Relaxed structures: Pm-3m Ni3Si(100) on P4/nmm BiOCl(001)

5 cells of Ni3Si(100) on 4 of BiOCl(001), with [02-1] along [100]; the film is strained by +0.7% and +0.7% in the plane and −0.6% along its normal. The learned potential PET-MAD placed the film on the substrate, for up to three pairs of terminations. DFT then relaxed up to 6 Å on each side of the interface, with the rest of the substrate held and the rest of the film rigid, and the same atoms of each slab alone.

The interface (24 Bi, 24 Cl, 60 Ni, 24 O and 20 Si atoms), relaxed in r2SCAN+rVV10:
152
Lattice="7.7858 0 0 0 7.7858 0 0 0 48" pbc="T T F"
Cl 1.946 0.005 7.093
Cl 5.839 0.005 7.093
Cl 1.946 3.897 7.093
Cl 5.839 3.897 7.093
Bi 3.888 1.946 8.469
Bi 7.781 1.946 8.469
Bi 3.888 5.839 8.469
Bi 7.781 5.839 8.469
O 3.892 0.004 9.723
O 7.785 0.004 9.723
O 1.945 1.949 9.721
O 5.838 1.949 9.721
O 3.892 3.897 9.723
O 7.785 3.897 9.723
O 1.945 5.842 9.721
O 5.838 5.842 9.721
Bi 1.944 0.005 10.971
Bi 5.837 0.005 10.971
Bi 1.944 3.898 10.971
Bi 5.837 3.898 10.971
Cl 0 1.946 12.311
Cl 3.893 1.946 12.311
Cl 0 5.839 12.311
Cl 3.893 5.839 12.311
Cl 1.946 0 14.486
Cl 5.839 0 14.486
Cl 1.946 3.893 14.486
Cl 5.839 3.893 14.486
Bi 0 1.946 15.816
Bi 3.893 1.946 15.816
Bi 0 5.839 15.816
Bi 3.893 5.839 15.816
O 0 0 17.074
O 3.893 0 17.074
O 1.946 1.946 17.074
O 5.839 1.946 17.074
O 0 3.893 17.074
O 3.893 3.893 17.074
O 1.946 5.839 17.074
O 5.839 5.839 17.074
Bi 1.946 0 18.332
Bi 5.839 0 18.332
Bi 1.946 3.893 18.332
Bi 5.839 3.893 18.332
Cl 0 1.946 19.663
Cl 3.893 1.946 19.663
Cl 0 5.839 19.663
Cl 3.893 5.839 19.663
Cl 1.946 0 21.837
Cl 5.839 0 21.837
Cl 1.946 3.893 21.837
Cl 5.839 3.893 21.837
Bi 0.004 1.942 23.156
Bi 3.887 1.944 23.156
Bi 0.006 5.844 23.155
Bi 3.889 5.846 23.156
O 3.891 0.007 24.428
O 1.941 1.946 24.428
O 5.843 1.947 24.408
O 0 3.898 24.407
O 3.893 3.89 24.407
O 1.953 5.843 24.428
O 5.836 5.841 24.408
O 0.002 7.78 24.428
Bi 5.84 3.894 25.621
Bi 1.946 0.002 25.68
Bi 5.84 0.001 25.672
Bi 1.946 3.894 25.671
Cl 3.918 1.975 26.977
Cl 7.759 1.974 26.977
Cl 3.92 5.816 26.977
Cl 7.762 5.814 26.976
Ni 6.595 2.304 28.942
Ni 4.245 3.14 28.942
Ni 7.431 4.653 28.942
Ni 5.081 5.49 28.941
Ni 3.484 0.769 28.956
Ni 1.179 1.541 28.955
Ni 2.711 6.251 28.957
Ni 0.406 7.022 28.957
Ni 5.838 0.004 29.07
Ni 1.945 3.896 29.07
Si 5.838 3.897 30.534
Ni 1.945 0.005 30.627
Si 7.418 0.779 30.607
Ni 5.071 1.604 30.641
Si 2.721 2.317 30.607
Ni 0.344 3.129 30.641
Ni 3.546 4.663 30.641
Si 1.169 5.476 30.607
Ni 6.604 6.188 30.641
Si 4.259 7.014 30.607
Ni 5.838 0.004 32.322
Ni 3.506 0.783 32.328
Ni 1.165 1.564 32.328
Ni 1.945 3.896 32.321
Ni 2.725 6.229 32.327
Ni 0.384 7.009 32.327
Ni 6.614 2.336 32.352
Ni 4.278 3.12 32.352
Ni 7.398 4.673 32.352
Ni 5.061 5.457 32.352
Ni 1.945 0.004 34.049
Si 7.395 0.782 34.049
Ni 5.059 1.561 34.049
Si 2.724 2.339 34.049
Ni 0.388 3.118 34.049
Si 5.838 3.896 34.049
Ni 3.502 4.675 34.049
Si 1.167 5.454 34.049
Ni 6.617 6.232 34.049
Si 4.281 7.011 34.049
Ni 5.838 0.004 35.767
Ni 3.502 0.782 35.767
Ni 1.167 1.561 35.767
Ni 6.617 2.339 35.767
Ni 4.281 3.118 35.767
Ni 1.945 3.896 35.767
Ni 7.395 4.675 35.767
Ni 5.059 5.454 35.767
Ni 2.724 6.232 35.767
Ni 0.388 7.011 35.767
Ni 1.945 0.004 37.476
Si 7.398 0.782 37.46
Ni 5.059 1.561 37.476
Si 2.727 2.339 37.46
Ni 0.388 3.118 37.476
Si 5.841 3.896 37.46
Ni 3.502 4.675 37.476
Si 1.17 5.453 37.46
Ni 6.616 6.232 37.476
Si 4.284 7.011 37.46
Ni 5.838 0.005 39.193
Ni 3.502 0.782 39.194
Ni 1.167 1.562 39.193
Ni 6.617 2.339 39.194
Ni 4.281 3.119 39.193
Ni 1.945 3.896 39.194
Ni 7.395 4.676 39.193
Ni 5.059 5.453 39.194
Ni 2.724 6.233 39.193
Ni 0.388 7.01 39.194
Si 7.397 0.781 40.797
Si 2.725 2.338 40.797
Si 5.84 3.895 40.797
Si 1.168 5.453 40.797
Si 4.283 7.01 40.797
Ni 1.948 0.005 40.929
Ni 5.062 1.562 40.929
Ni 0.391 3.119 40.929
Ni 3.505 4.676 40.929
Ni 6.62 6.233 40.929

The strained slab of Pm-3m Ni3Si(100) alone (60 Ni and 20 Si atoms), relaxed in r2SCAN+rVV10:
80
Lattice="7.7858 0 0 0 7.7858 0 0 0 25.6" pbc="T T F"
Ni 5.84 0.004 6.832
Ni 3.503 0.782 6.833
Ni 1.168 1.561 6.833
Ni 6.617 2.34 6.834
Ni 4.281 3.118 6.834
Ni 1.946 3.897 6.833
Ni 7.396 4.675 6.834
Ni 5.06 5.454 6.833
Ni 2.725 6.232 6.833
Ni 0.389 7.01 6.833
Si 7.396 0.782 8.418
Si 2.724 2.339 8.418
Si 5.839 3.897 8.419
Si 1.167 5.454 8.419
Si 4.282 7.011 8.418
Ni 1.945 0.004 8.47
Ni 5.059 1.56 8.47
Ni 0.388 3.118 8.47
Ni 3.502 4.676 8.47
Ni 6.616 6.233 8.47
Ni 5.838 0.004 10.164
Ni 3.502 0.782 10.164
Ni 1.166 1.56 10.164
Ni 6.616 2.339 10.163
Ni 4.281 3.118 10.163
Ni 1.945 3.896 10.164
Ni 7.395 4.675 10.163
Ni 5.059 5.454 10.164
Ni 2.724 6.232 10.164
Ni 0.388 7.011 10.163
Ni 1.945 0.003 11.875
Si 7.395 0.782 11.875
Ni 5.059 1.56 11.875
Si 2.724 2.339 11.875
Ni 0.388 3.118 11.875
Si 5.838 3.896 11.875
Ni 3.502 4.675 11.875
Si 1.167 5.453 11.875
Ni 6.617 6.232 11.875
Si 4.281 7.011 11.875
Ni 5.838 0.003 13.593
Ni 3.502 0.782 13.593
Ni 1.167 1.56 13.593
Ni 6.617 2.339 13.593
Ni 4.281 3.118 13.593
Ni 1.945 3.896 13.593
Ni 7.395 4.675 13.593
Ni 5.059 5.453 13.593
Ni 2.724 6.232 13.593
Ni 0.388 7.011 13.593
Ni 1.945 0.004 15.302
Si 7.399 0.782 15.286
Ni 5.059 1.561 15.302
Si 2.727 2.339 15.286
Ni 0.388 3.118 15.302
Si 5.841 3.896 15.286
Ni 3.502 4.675 15.302
Si 1.17 5.453 15.286
Ni 6.616 6.232 15.302
Si 4.284 7.01 15.286
Ni 5.838 0.005 17.019
Ni 3.502 0.782 17.02
Ni 1.167 1.562 17.019
Ni 6.617 2.339 17.02
Ni 4.281 3.119 17.019
Ni 1.945 3.896 17.02
Ni 7.395 4.676 17.019
Ni 5.06 5.453 17.02
Ni 2.724 6.233 17.019
Ni 0.388 7.01 17.02
Si 7.397 0.781 18.622
Si 2.726 2.338 18.622
Si 5.84 3.895 18.622
Si 1.168 5.452 18.622
Si 4.283 7.01 18.622
Ni 1.948 0.005 18.755
Ni 5.062 1.562 18.755
Ni 0.391 3.119 18.755
Ni 3.505 4.676 18.755
Ni 6.62 6.233 18.755

The interface (24 Bi, 24 Cl, 60 Ni, 24 O and 20 Si atoms), relaxed in r2SCAN+rVV10:
152
Lattice="7.7858 0 0 0 7.7858 0 0 0 48" pbc="T T F"
Cl 1.946 0.005 6.851
Cl 5.839 0.005 6.851
Cl 1.946 3.897 6.851
Cl 5.839 3.897 6.851
Bi 3.888 1.946 8.226
Bi 7.781 1.946 8.226
Bi 3.888 5.839 8.226
Bi 7.781 5.839 8.226
O 3.892 0.004 9.48
O 7.785 0.004 9.48
O 1.945 1.949 9.479
O 5.838 1.949 9.479
O 3.892 3.897 9.48
O 7.785 3.897 9.48
O 1.945 5.842 9.479
O 5.838 5.842 9.479
Bi 1.944 0.005 10.729
Bi 5.837 0.005 10.729
Bi 1.944 3.898 10.729
Bi 5.837 3.898 10.729
Cl 0 1.946 12.068
Cl 3.893 1.946 12.068
Cl 0 5.839 12.068
Cl 3.893 5.839 12.068
Cl 1.946 0 14.243
Cl 5.839 0 14.243
Cl 1.946 3.893 14.243
Cl 5.839 3.893 14.243
Bi 0 1.946 15.574
Bi 3.893 1.946 15.574
Bi 0 5.839 15.574
Bi 3.893 5.839 15.574
O 0 0 16.832
O 3.893 0 16.832
O 1.946 1.946 16.832
O 5.839 1.946 16.832
O 0 3.893 16.832
O 3.893 3.893 16.832
O 1.946 5.839 16.832
O 5.839 5.839 16.832
Bi 1.946 0 18.09
Bi 5.839 0 18.09
Bi 1.946 3.893 18.09
Bi 5.839 3.893 18.09
Cl 0 1.946 19.42
Cl 3.893 1.946 19.42
Cl 0 5.839 19.42
Cl 3.893 5.839 19.42
Cl 1.946 0 21.595
Cl 5.839 0 21.595
Cl 1.946 3.893 21.595
Cl 5.839 3.893 21.595
Bi 3.895 1.944 22.917
Bi 7.784 1.946 22.917
Bi 0 5.843 22.917
Bi 3.898 5.841 22.917
O 1.964 1.933 24.144
O 3.909 3.909 24.144
O 7.773 3.878 24.144
O 1.933 5.854 24.144
O 3.904 0.017 24.206
O 5.857 1.937 24.206
O 5.824 5.85 24.206
O 7.777 7.769 24.206
Bi 1.948 0 25.391
Bi 1.948 3.893 25.412
Bi 5.841 3.894 25.391
Bi 5.841 0.001 25.455
Cl 0.249 1.902 26.799
Cl 3.944 2.193 26.8
Cl 7.743 5.593 26.8
Cl 3.649 5.888 26.802
Ni 1.114 1.516 29.137
Ni 4.342 3.051 29.137
Ni 7.367 4.74 29.137
Ni 2.806 6.275 29.136
Ni 5.853 0.002 29.282
Si 1.96 3.895 29.418
Si 3.54 0.73 29.468
Si 6.581 2.318 29.469
Si 5.126 5.473 29.468
Si 0.384 7.06 29.468
Ni 2.725 2.33 30.922
Ni 0.395 3.131 30.924
Ni 3.526 4.659 30.922
Ni 1.197 5.461 30.923
Ni 1.961 0.002 30.975
Ni 7.408 0.803 31.031
Ni 5.053 1.557 31.031
Ni 5.854 3.895 30.976
Ni 6.655 6.234 31.03
Ni 4.3 6.986 31.031
Ni 5.854 0.002 32.708
Ni 1.198 1.585 32.682
Ni 4.271 3.131 32.682
Si 1.961 3.895 32.728
Ni 7.437 4.659 32.682
Ni 2.725 6.205 32.682
Si 3.505 0.778 32.761
Si 6.63 2.351 32.761
Si 5.078 5.439 32.761
Si 0.418 7.012 32.761
Ni 1.961 0.002 34.423
Ni 7.411 0.781 34.423
Ni 5.075 1.559 34.423
Ni 2.74 2.338 34.423
Ni 0.404 3.116 34.423
Ni 5.854 3.895 34.423
Ni 3.518 4.674 34.423
Ni 1.183 5.452 34.423
Ni 6.633 6.231 34.423
Ni 4.297 7.009 34.423
Ni 5.854 0.002 36.141
Si 3.518 0.781 36.141
Ni 1.183 1.559 36.141
Si 6.633 2.338 36.141
Ni 4.297 3.116 36.141
Si 1.961 3.895 36.141
Ni 7.411 4.674 36.141
Si 5.075 5.452 36.141
Ni 2.74 6.231 36.141
Si 0.404 7.009 36.141
Ni 1.96 0.003 37.843
Ni 7.41 0.781 37.844
Ni 5.074 1.56 37.843
Ni 2.739 2.339 37.844
Ni 0.403 3.117 37.843
Ni 5.853 3.896 37.844
Ni 3.517 4.675 37.843
Ni 1.182 5.453 37.844
Ni 6.631 6.232 37.843
Ni 4.296 7.01 37.844
Ni 5.854 0.003 39.541
Ni 1.182 1.56 39.541
Ni 4.297 3.118 39.541
Ni 7.411 4.675 39.541
Ni 2.739 6.232 39.541
Si 3.52 0.782 39.587
Si 6.634 2.339 39.587
Si 1.962 3.896 39.587
Si 5.077 5.454 39.587
Si 0.405 7.011 39.587
Ni 1.961 0.003 41.169
Ni 7.412 0.78 41.169
Ni 5.076 1.561 41.169
Ni 2.741 2.337 41.169
Ni 0.404 3.118 41.169
Ni 5.855 3.895 41.169
Ni 3.518 4.675 41.169
Ni 1.184 5.452 41.169
Ni 6.633 6.232 41.169
Ni 4.298 7.009 41.169

The strained slab of Pm-3m Ni3Si(100) alone (60 Ni and 20 Si atoms), relaxed in r2SCAN+rVV10:
80
Lattice="7.7858 0 0 0 7.7858 0 0 0 25.6" pbc="T T F"
Ni 5.856 0.003 6.797
Ni 1.184 1.56 6.797
Ni 4.298 3.117 6.797
Ni 7.413 4.674 6.797
Ni 2.741 6.232 6.797
Si 3.52 0.781 6.992
Si 6.634 2.338 6.992
Si 1.963 3.896 6.992
Si 5.077 5.453 6.992
Si 0.406 7.01 6.992
Ni 1.963 0.003 8.563
Ni 7.413 0.781 8.563
Ni 5.077 1.56 8.563
Ni 2.741 2.338 8.563
Ni 0.406 3.117 8.563
Ni 5.856 3.896 8.563
Ni 3.52 4.674 8.563
Ni 1.184 5.453 8.563
Ni 6.634 6.231 8.563
Ni 4.299 7.01 8.563
Ni 5.856 0.003 10.273
Si 3.52 0.781 10.335
Ni 1.184 1.56 10.273
Si 6.634 2.338 10.335
Ni 4.298 3.117 10.273
Si 1.963 3.896 10.335
Ni 7.413 4.674 10.273
Si 5.077 5.453 10.335
Ni 2.741 6.231 10.273
Si 0.406 7.01 10.335
Ni 1.963 0.003 12.008
Ni 7.413 0.781 12.008
Ni 5.077 1.56 12.008
Ni 2.741 2.338 12.008
Ni 0.406 3.117 12.008
Ni 5.856 3.896 12.008
Ni 3.52 4.674 12.008
Ni 1.184 5.453 12.008
Ni 6.634 6.231 12.008
Ni 4.298 7.01 12.008
Ni 5.856 0.003 13.726
Si 3.52 0.781 13.726
Ni 1.184 1.56 13.726
Si 6.634 2.338 13.726
Ni 4.298 3.117 13.726
Si 1.963 3.896 13.726
Ni 7.413 4.674 13.726
Si 5.077 5.453 13.726
Ni 2.741 6.231 13.726
Si 0.406 7.01 13.726
Ni 1.962 0.004 15.428
Ni 7.412 0.782 15.429
Ni 5.076 1.561 15.428
Ni 2.741 2.339 15.429
Ni 0.404 3.118 15.428
Ni 5.855 3.896 15.429
Ni 3.519 4.675 15.428
Ni 1.183 5.454 15.429
Ni 6.633 6.232 15.428
Ni 4.298 7.011 15.429
Ni 5.855 0.004 17.126
Ni 1.184 1.561 17.126
Ni 4.298 3.118 17.126
Ni 7.413 4.675 17.126
Ni 2.741 6.232 17.126
Si 3.521 0.783 17.172
Si 6.636 2.34 17.172
Si 1.964 3.897 17.172
Si 5.078 5.454 17.172
Si 0.407 7.011 17.172
Ni 1.963 0.004 18.754
Ni 7.414 0.781 18.754
Ni 5.077 1.561 18.754
Ni 2.743 2.338 18.754
Ni 0.406 3.118 18.754
Ni 5.857 3.895 18.754
Ni 3.52 4.675 18.754
Ni 1.185 5.452 18.754
Ni 6.634 6.233 18.754
Ni 4.3 7.01 18.754
